Relaxed point defects in CuGePS (R3m)

Each is one defect in a periodic cell, named by the atoms that it adds and removes. Nearby atoms may have rearranged, and its site needn't be the most stable one. Unless it was free, the lattice is the bulk crystal's, which may come from another functional.

Cu in place of one S atom (Cu13Ge12P12S11, charge -1), loosely relaxed in r2SCAN:
48
Lattice="-7.4944 2.1635 -6.1542 -1.8736 -7.5721 -6.1542 -9.368 1.0817 6.1542" pbc="T T T"
Ge -9.373 -3.228 -9.32
P -11.112 -4.374 -8.263
P -7.562 -4.365 -8.292
Cu -9.399 -5.43 -6.698
Cu -15.046 -4.292 -6.218
Cu -9.35 -1.025 -6.157
Cu -3.774 -4.328 -6.136
Cu -11.451 -4.19 -6.076
Cu -7.325 -4.228 -6.088
Cu -13.115 -1.09 -6.109
Cu -5.641 -1.096 -6.139
S -13.166 -5.421 -5.42
S -5.627 -5.44 -5.353
S -14.985 -2.161 -5.395
S -11.208 -2.109 -5.355
S -7.524 -2.15 -5.356
S -9.296 1.124 -5.409
Ge -9.394 -5.422 -3.814
Ge -13.076 -5.433 -3.168
Ge -14.98 -2.167 -3.158
Ge -3.782 -2.186 -3.178
Ge -9.373 1.074 -3.164
Ge -5.607 1.07 -3.168
Ge -5.621 -5.45 -3.096
Ge -11.239 -2.195 -3.143
Ge -7.529 -2.142 -3.101
Ge -13.142 1.097 -3.142
P -7.645 -6.431 -2.324
P -9.391 -3.402 -2.32
P -13.092 -3.257 -2.204
P -5.59 -3.224 -2.166
P -1.882 -3.226 -2.216
P -14.988 0.018 -2.208
P -11.272 -0.016 -2.217
P -3.734 -0.014 -2.218
P -7.467 0.132 -2.107
Cu -11.161 -6.446 -0.058
Cu -9.378 -3.32 -0.059
Cu -11.258 -0.014 -0.004
Cu -3.69 -0.007 -0.006
Cu -7.472 -0.261 0.08
S -9.399 -1.125 0.736
S -11.261 -4.317 0.771
S -13.139 -1.091 0.761
S -5.549 -1.089 0.799
S -14.984 2.15 0.769
Ge -9.367 -1.041 2.988
P -9.191 1.18 3.836

Cu in place of one S atom (Cu13Ge12P12S11, charge -3), loosely relaxed in r2SCAN:
48
Lattice="-7.4944 2.1635 -6.1542 -1.8736 -7.5721 -6.1542 -9.368 1.0817 6.1542" pbc="T T T"
Ge -9.388 -3.259 -9.292
P -7.526 -4.343 -8.309
P -11.083 -4.371 -8.135
Cu -9.283 -5.357 -6.779
Cu -15.032 -4.297 -6.253
Cu -9.351 -1.026 -6.151
Cu -3.741 -4.324 -6.146
Cu -7.174 -4.148 -6.144
Cu -13.127 -1.088 -6.126
Cu -5.627 -1.079 -6.145
Cu -11.259 -4.288 -5.872
S -13.173 -5.399 -5.434
S -14.986 -2.166 -5.399
S -7.506 -2.126 -5.352
S -9.276 1.133 -5.366
S -5.585 -5.437 -5.348
S -11.228 -2.088 -5.344
Ge -9.654 -5.567 -4.238
Ge -13.113 -5.461 -3.173
Ge -3.834 -2.216 -3.167
Ge -14.959 -2.15 -3.162
Ge -11.178 -2.226 -3.126
Ge -7.628 -2.162 -3.052
Ge -9.349 1.087 -3.088
Ge -5.642 1.074 -3.14
Ge -13.136 1.162 -3.125
Ge -5.687 -5.526 -3.048
P -7.791 -6.353 -2.363
P -9.396 -3.569 -2.36
P -13.086 -3.264 -2.217
P -5.662 -3.267 -2.183
P -1.906 -3.251 -2.212
P -14.994 0.03 -2.219
P -11.257 -0.011 -2.229
P -3.767 -0.022 -2.214
P -7.449 0.157 -1.98
Cu -11.159 -6.443 -0.126
Cu -9.366 -3.307 -0.093
Cu -11.234 0.001 -0.021
Cu -3.687 -0.011 0.001
Cu -7.465 -0.032 0.284
S -9.384 -1.143 0.716
S -11.241 -4.326 0.782
S -13.115 -1.078 0.759
S -5.544 -1.107 0.81
S -14.986 2.165 0.779
Ge -9.415 -1.062 2.976
P -9.175 1.186 3.743

Cu in place of one S atom (Cu13Ge12P12S11, charge -2, atomic moments summing to 0.5 μB), loosely relaxed in r2SCAN:
48
Lattice="-7.4944 2.1635 -6.1542 -1.8736 -7.5721 -6.1542 -9.368 1.0817 6.1542" pbc="T T T"
Ge -9.381 -3.25 -9.305
P -7.53 -4.343 -8.312
P -11.089 -4.378 -8.188
Cu -9.296 -5.375 -6.732
Cu -15.062 -4.293 -6.241
Cu -9.353 -1.025 -6.152
Cu -3.759 -4.324 -6.143
Cu -7.205 -4.162 -6.137
Cu -13.111 -1.089 -6.121
Cu -5.635 -1.089 -6.146
Cu -11.317 -4.273 -5.936
S -13.174 -5.405 -5.432
S -14.984 -2.158 -5.406
S -11.214 -2.108 -5.353
S -9.291 1.127 -5.382
S -5.597 -5.44 -5.342
S -7.513 -2.13 -5.344
Ge -9.54 -5.516 -4.011
Ge -13.112 -5.448 -3.176
Ge -14.962 -2.152 -3.171
Ge -3.811 -2.2 -3.177
Ge -5.653 -5.491 -3.064
Ge -11.211 -2.208 -3.138
Ge -7.582 -2.148 -3.066
Ge -13.139 1.127 -3.138
Ge -9.36 1.083 -3.123
Ge -5.632 1.076 -3.149
P -7.724 -6.389 -2.356
P -9.393 -3.49 -2.354
P -13.093 -3.263 -2.214
P -5.628 -3.247 -2.177
P -1.899 -3.246 -2.214
P -14.998 0.025 -2.218
P -11.26 -0.008 -2.224
P -3.758 -0.016 -2.217
P -7.461 0.155 -2.031
Cu -11.161 -6.452 -0.104
Cu -9.385 -3.326 -0.087
Cu -11.242 -0.001 -0.011
Cu -3.69 -0.009 -0.002
Cu -7.476 -0.105 0.221
S -9.393 -1.137 0.722
S -11.255 -4.331 0.775
S -13.124 -1.081 0.756
S -5.548 -1.097 0.801
S -14.992 2.155 0.777
Ge -9.404 -1.065 2.976
P -9.215 1.164 3.784

Cu in place of one P atom (Cu13Ge12P11S12, charge -2), loosely relaxed in r2SCAN:
48
Lattice="-7.4944 2.1635 -6.1542 -1.8736 -7.5721 -6.1542 -9.368 1.0817 6.1542" pbc="T T T"
Ge -9.28 -3.337 -9.252
P -11.299 -4.317 -8.433
Cu -7.458 -4.314 -8.321
Cu -15.029 -4.285 -6.198
Cu -11.278 -4.312 -6.208
Cu -9.372 -1.051 -6.223
Cu -7.503 -4.341 -5.766
S -13.14 -5.405 -5.453
S -9.405 -5.432 -5.508
S -5.597 -5.415 -5.511
S -11.225 -2.156 -5.454
S -7.492 -2.148 -5.51
S -14.958 -2.147 -5.389
S -9.36 1.085 -5.445
Ge -9.427 -5.446 -3.257
Ge -5.636 -5.401 -3.262
Ge -7.493 -2.184 -3.261
Ge -3.706 -2.143 -3.251
Ge -13.156 -5.396 -3.23
Ge -11.208 -2.187 -3.238
Ge -13.116 1.116 -3.239
Ge -9.368 1.076 -3.227
Ge -15.033 -2.195 -3.106
Ge -5.655 1.197 -3.104
P -7.509 -6.445 -2.266
P -9.332 -3.286 -2.265
P -1.9 -3.265 -2.292
P -13.046 -3.221 -2.262
P -5.6 -3.234 -2.277
P -7.511 -0.06 -2.275
P -14.932 0.04 -2.263
P -11.243 -0.004 -2.27
P -3.776 -0.018 -2.294
Cu -3.719 -0.016 -0.07
Cu -11.211 -6.47 -0.047
Cu -9.357 -3.307 -0.042
Cu -13.053 -3.246 -0.036
Cu -5.622 -3.247 -0.049
Cu -11.238 0.002 -0.046
Cu -7.504 -0.045 -0.049
Cu -14.972 0.06 -0.038
S -13.128 -1.081 0.686
S -9.382 -1.112 0.704
S -5.602 -1.069 0.698
S -11.234 -4.341 0.781
S -14.999 2.184 0.775
Ge -9.374 -1.125 2.928
P -9.414 1.054 3.904

Cu in place of one P atom (Cu13Ge12P11S12, charge -4), relaxed in r2SCAN:
48
Lattice="-7.4944 2.1635 -6.1542 -1.8736 -7.5721 -6.1542 -9.368 1.0817 6.1542" pbc="T T T"
Ge -7.534 -6.014 -9.342
Ge -9.14 -3.577 -9.261
P -11.265 -4.341 -8.451
Cu -7.514 -2.622 -7.668
Cu -9.338 -1.072 -6.28
Cu -15.019 -4.286 -6.225
Cu -11.262 -4.313 -6.224
Cu -13.153 -1.093 -6.125
Cu -7.487 -4.298 -5.741
S -13.133 -5.392 -5.451
S -9.38 -5.399 -5.47
S -5.583 -5.386 -5.471
S -9.379 1.079 -5.463
S -11.215 -2.154 -5.438
S -7.49 -2.111 -5.36
S -15.012 -2.19 -5.348
Ge -13.158 -5.41 -3.225
Ge -9.398 -5.438 -3.198
Ge -5.621 -5.374 -3.233
Ge -11.217 -2.173 -3.201
Ge -3.728 -2.049 -3.166
Ge -9.378 1.049 -3.226
Ge -13.136 1.125 -3.22
Ge -15.241 -2.521 -3.052
Ge -7.522 -2.161 -3.096
P -1.873 -3.348 -2.356
P -7.433 -6.406 -2.269
P -13.073 -3.243 -2.262
P -14.998 -0.103 -2.341
P -11.221 0.02 -2.271
P -7.437 0.057 -2.311
P -3.833 0.159 -2.327
P -9.328 -3.278 -2.217
P -5.623 -3.238 -2.212
Cu -14.98 0.015 -0.102
Cu -7.488 0.006 -0.086
Cu -3.716 0.024 -0.105
Cu -9.372 -3.316 -0.009
Cu -13.024 -3.228 -0.026
Cu -11.237 0.011 -0.048
S -13.124 -1.064 0.732
S -9.366 -1.102 0.668
S -5.595 -1.054 0.683
S -14.988 2.174 0.702
S -11.232 -4.393 0.762
Ge -9.395 -1.18 2.894
P -9.448 0.988 3.842
Cu -9.341 1.068 6.039

Cu in place of one Ge atom (Cu13Ge11P12S12, charge -3), relaxed in r2SCAN:
48
Lattice="-7.4944 2.1635 -6.1542 -1.8736 -7.5721 -6.1542 -9.368 1.0817 6.1542" pbc="T T T"
Ge -9.377 -3.264 -9.366
P -11.25 -4.333 -8.384
P -7.462 -4.308 -8.389
Cu -11.19 -4.351 -6.182
Cu -14.954 -4.342 -6.2
Cu -7.531 -4.348 -6.191
Cu -9.382 -1.091 -6.164
S -9.36 -5.412 -5.458
S -14.993 -2.168 -5.456
S -13.104 -5.398 -5.406
S -5.62 -5.397 -5.441
S -11.258 -2.178 -5.41
S -7.487 -2.17 -5.444
S -9.378 1.074 -5.411
Ge -13.053 -5.472 -3.18
Ge -5.669 -5.467 -3.213
Cu -9.358 -5.402 -3.187
Ge -14.952 -2.155 -3.245
Ge -11.154 -2.203 -3.183
Ge -7.571 -2.181 -3.215
Ge -3.777 -2.189 -3.203
Ge -9.384 1.06 -3.185
Ge -5.633 1.082 -3.211
Ge -13.106 1.17 -3.177
P -7.573 -6.425 -2.274
P -9.35 -3.348 -2.274
P -5.653 -3.263 -2.256
P -14.984 0.019 -2.252
P -13.081 -3.257 -2.248
P -1.879 -3.255 -2.236
P -11.266 -0.017 -2.237
P -7.489 -0.015 -2.227
P -3.756 -0.013 -2.232
Cu -13.097 -3.241 -0.02
Cu -9.373 -3.216 -0.047
Cu -5.612 -3.24 -0.032
Cu -14.978 0.006 -0.023
Cu -11.216 0.016 -0.015
Cu -7.493 0.043 -0.023
Cu -3.762 -0.006 -0.004
Cu -0.018 -0.018 -0.029
S -11.227 -4.337 0.725
S -13.107 -1.081 0.734
S -9.359 -1.084 0.746
S -14.985 2.172 0.726
S -5.638 -1.09 0.75
Ge -9.386 -0.998 2.97
P -9.278 1.131 3.903

Cu in place of one Ge atom (Cu13Ge11P12S12, charge -2, atomic moments summing to 0.8 μB), loosely relaxed in r2SCAN:
48
Lattice="-7.4944 2.1635 -6.1542 -1.8736 -7.5721 -6.1542 -9.368 1.0817 6.1542" pbc="T T T"
Ge -9.365 -3.254 -9.372
P -11.242 -4.322 -8.398
P -7.471 -4.319 -8.383
Cu -11.189 -4.375 -6.187
Cu -7.531 -4.352 -6.162
Cu -14.956 -4.337 -6.196
Cu -9.391 -1.098 -6.16
S -13.106 -5.405 -5.42
S -9.371 -5.418 -5.439
S -5.624 -5.405 -5.43
S -15.003 -2.173 -5.44
S -11.259 -2.193 -5.413
S -7.496 -2.174 -5.43
S -9.372 1.076 -5.436
Ge -13.059 -5.462 -3.19
Ge -5.666 -5.452 -3.197
Cu -9.355 -5.399 -3.174
Ge -11.162 -2.198 -3.183
Ge -7.554 -2.188 -3.197
Ge -3.765 -2.176 -3.207
Ge -14.951 -2.149 -3.223
Ge -9.373 1.073 -3.205
Ge -5.625 1.081 -3.22
Ge -13.098 1.163 -3.179
P -7.567 -6.431 -2.277
P -9.353 -3.339 -2.273
P -13.087 -3.259 -2.243
P -5.635 -3.257 -2.242
P -1.877 -3.25 -2.235
P -14.983 0.022 -2.245
P -11.247 -0.01 -2.248
P -7.486 -0.012 -2.243
P -3.751 -0.005 -2.232
Cu -13.102 -3.248 -0.01
Cu -9.367 -3.218 -0.04
Cu -5.617 -3.247 -0.013
Cu -14.99 0.004 -0.011
Cu -11.226 0.009 -0.02
Cu -3.769 -0.012 -0.002
Cu -7.509 0.058 -0.032
S -11.226 -4.339 0.716
S -13.113 -1.082 0.727
S -9.363 -1.081 0.733
S -5.65 -1.086 0.744
S -14.985 2.175 0.713
Ge -9.382 -1.01 2.961
P -9.284 1.127 3.881
Cu -9.381 1.067 6.109

Ge in place of one Cu atom (Cu11Ge13P12S12, charge +3), loosely relaxed in r2SCAN:
48
Lattice="-7.4944 2.1635 -6.1542 -1.8736 -7.5721 -6.1542 -9.368 1.0817 6.1542" pbc="T T T"
Ge -9.358 -5.398 -12.245
Ge -9.386 -3.28 -9.272
P -11.274 -4.324 -8.353
P -7.482 -4.317 -8.343
Cu -14.96 -4.307 -6.159
Cu -9.348 -1.103 -6.193
Cu -11.251 -4.315 -6.127
Cu -7.51 -4.344 -6.112
S -11.235 -2.14 -5.471
S -9.384 1.073 -5.461
S -13.117 -5.422 -5.438
S -9.397 -5.428 -5.415
S -5.614 -5.412 -5.441
S -14.995 -2.162 -5.438
S -7.493 -2.163 -5.441
Ge -11.233 -2.159 -3.266
Ge -3.776 -2.18 -3.261
Ge -13.109 1.088 -3.263
Ge -9.282 -5.358 -3.222
Ge -5.634 -5.396 -3.231
Ge -13.201 -5.348 -3.238
Ge -14.989 -2.16 -3.231
Ge -7.489 -2.182 -3.231
Ge -9.368 1.08 -3.134
Ge -5.661 1.089 -3.12
P -13.106 -3.214 -2.251
P -1.897 -3.247 -2.26
P -11.253 -0.005 -2.255
P -3.764 -0.019 -2.261
P -7.471 -6.505 -2.235
P -9.372 -3.216 -2.236
P -5.62 -3.245 -2.236
P -14.96 -0.003 -2.248
P -7.505 -0.031 -2.2
Cu -5.625 -3.252 -0.025
Cu -13.141 -3.217 -0.024
Cu -9.353 -3.236 -0.004
Cu -14.986 -0.024 -0.018
Cu -11.234 0.004 -0.037
Cu -7.482 -0.016 0.024
Cu -3.761 0.024 -0.041
S -11.262 -4.287 0.711
S -13.108 -1.072 0.674
S -9.379 -1.075 0.715
S -5.595 -1.092 0.686
S -14.967 2.137 0.712
Ge -9.358 -1.181 2.915
P -9.374 1.083 3.805

Ge in place of one Cu atom (Cu11Ge13P12S12, charge +1), loosely relaxed in r2SCAN:
48
Lattice="-7.4944 2.1635 -6.1542 -1.8736 -7.5721 -6.1542 -9.368 1.0817 6.1542" pbc="T T T"
Ge -9.329 -5.395 -12.26
Ge -9.402 -3.31 -9.294
P -7.482 -4.319 -8.399
P -11.233 -4.303 -8.349
Cu -14.962 -4.303 -6.194
Cu -7.486 -4.311 -6.179
Cu -3.777 -4.315 -6.168
Cu -9.346 -1.099 -6.213
Cu -11.247 -4.307 -6.123
Cu -13.121 -1.085 -6.144
S -13.12 -5.421 -5.462
S -9.339 1.093 -5.515
S -9.368 -5.402 -5.45
S -5.622 -5.417 -5.432
S -15.008 -2.165 -5.43
S -7.487 -2.152 -5.434
S -11.231 -2.137 -5.441
Ge -9.268 -5.366 -3.255
Ge -13.189 -5.386 -3.234
Ge -5.605 -5.401 -3.203
Ge -14.97 -2.153 -3.208
Ge -11.268 -2.188 -3.237
Ge -7.483 -2.159 -3.204
Ge -3.815 -2.211 -3.22
Ge -13.142 1.062 -3.234
Ge -9.41 1.061 -3.124
Ge -5.686 1.075 -3.129
P -7.478 -6.506 -2.263
P -1.926 -3.281 -2.284
P -9.378 -3.23 -2.262
P -3.803 -0.034 -2.282
P -13.092 -3.228 -2.243
P -5.628 -3.247 -2.205
P -11.362 -0.071 -2.235
P -14.962 0.017 -2.238
P -7.48 0.003 -2.199
Cu -3.749 0.02 -0.059
Cu -9.356 -3.221 -0.034
Cu -14.973 -0.018 -0.008
Cu -11.248 -0.005 -0.029
Cu -7.469 -0.002 0.023
S -11.253 -4.286 0.708
S -13.118 -1.093 0.715
S -9.371 -1.064 0.709
S -5.589 -1.086 0.715
S -14.949 2.137 0.725
Ge -9.377 -1.131 2.94
P -9.289 1.163 3.837

Ge in place of one P atom (Cu23Ge24P22S23, charge -1), relaxed in r2SCAN:
92
Lattice="0 2.1635 12.3084 11.2416 -2.1635 6.1542 9.368 9.7355 0" pbc="T T T"
S 5.628 5.411 0.719
Ge 3.747 2.177 2.93
Ge 7.486 2.157 2.929
Ge 5.635 5.427 2.934
Ge 9.374 5.425 2.915
Ge 11.231 8.649 2.916
P 1.889 1.084 3.897
P 5.613 1.07 3.907
P 9.368 1.077 3.909
P 3.756 4.338 3.908
P 7.502 4.307 3.89
P 11.233 4.307 3.904
P 13.128 7.585 3.894
Ge 9.368 7.571 4.066
Cu 1.872 1.076 6.12
Cu 5.595 1.071 6.13
Cu 9.372 1.073 6.129
Cu 13.1 1.079 6.145
Cu 3.745 4.328 6.128
Cu 7.495 4.31 6.114
Cu 11.235 4.334 6.135
Cu 14.99 4.314 6.139
Cu 13.113 7.559 6.118
Cu 16.833 7.584 6.133
Cu 9.357 7.561 6.373
S 18.698 6.502 6.845
S 7.482 0.01 6.859
S 11.235 -0.011 6.873
S 5.617 3.24 6.853
S 9.368 3.238 6.854
S 13.11 3.246 6.871
S 7.467 6.466 6.891
S 11.256 6.481 6.901
S 14.977 6.481 6.869
S 13.101 9.72 6.865
S 9.361 9.751 6.891
Ge 7.495 0.016 9.072
Ge 11.242 -0.005 9.088
Ge 1.882 3.244 9.077
Ge 9.373 3.246 9.066
Ge 13.118 3.25 9.086
Ge 5.621 3.257 9.067
Ge 7.488 6.487 9.097
Ge 11.249 6.487 9.108
Ge 14.978 6.483 9.084
Ge 18.756 6.487 9.07
Ge 13.113 9.733 9.079
Ge 9.372 9.752 9.098
P 18.711 8.658 10.047
P 3.755 2.163 10.06
P 7.488 2.174 10.056
P 11.239 2.162 10.068
P 5.61 5.404 10.09
P 9.364 5.395 10.071
P 13.112 5.402 10.097
P 16.852 5.432 10.057
P 7.493 8.656 10.073
P 11.239 8.655 10.085
P 14.987 8.652 10.061
Cu 3.755 2.172 12.276
Cu 7.497 2.152 12.275
Cu 11.233 2.154 12.292
Cu 5.622 5.41 12.311
Cu 9.368 5.374 12.289
Cu 13.117 5.411 12.32
Cu 16.853 5.409 12.286
Cu 18.72 8.639 12.271
Cu 7.508 8.661 12.294
Cu 11.224 8.652 12.31
Cu 14.975 8.658 12.282
Cu 9.356 11.877 12.302
S 5.621 1.082 13.01
S 9.365 1.067 13.015
S 13.115 1.077 13.016
S 3.743 4.331 13.026
S 7.49 4.31 13.024
S 11.246 4.312 13.029
S 14.989 4.32 13.032
S 9.364 7.532 12.998
S 13.11 7.574 13.03
S 16.851 7.569 13.019
S 11.26 10.827 12.998
Ge 5.631 1.074 15.224
Ge 9.377 1.082 15.231
Ge 11.256 4.323 15.242
Ge 14.993 4.33 15.245
Ge 13.109 7.576 15.245
Ge 16.868 7.578 15.233
P 11.245 0.017 16.238
P 13.12 3.234 16.23
P 14.988 6.494 16.225
P 16.867 9.74 16.22
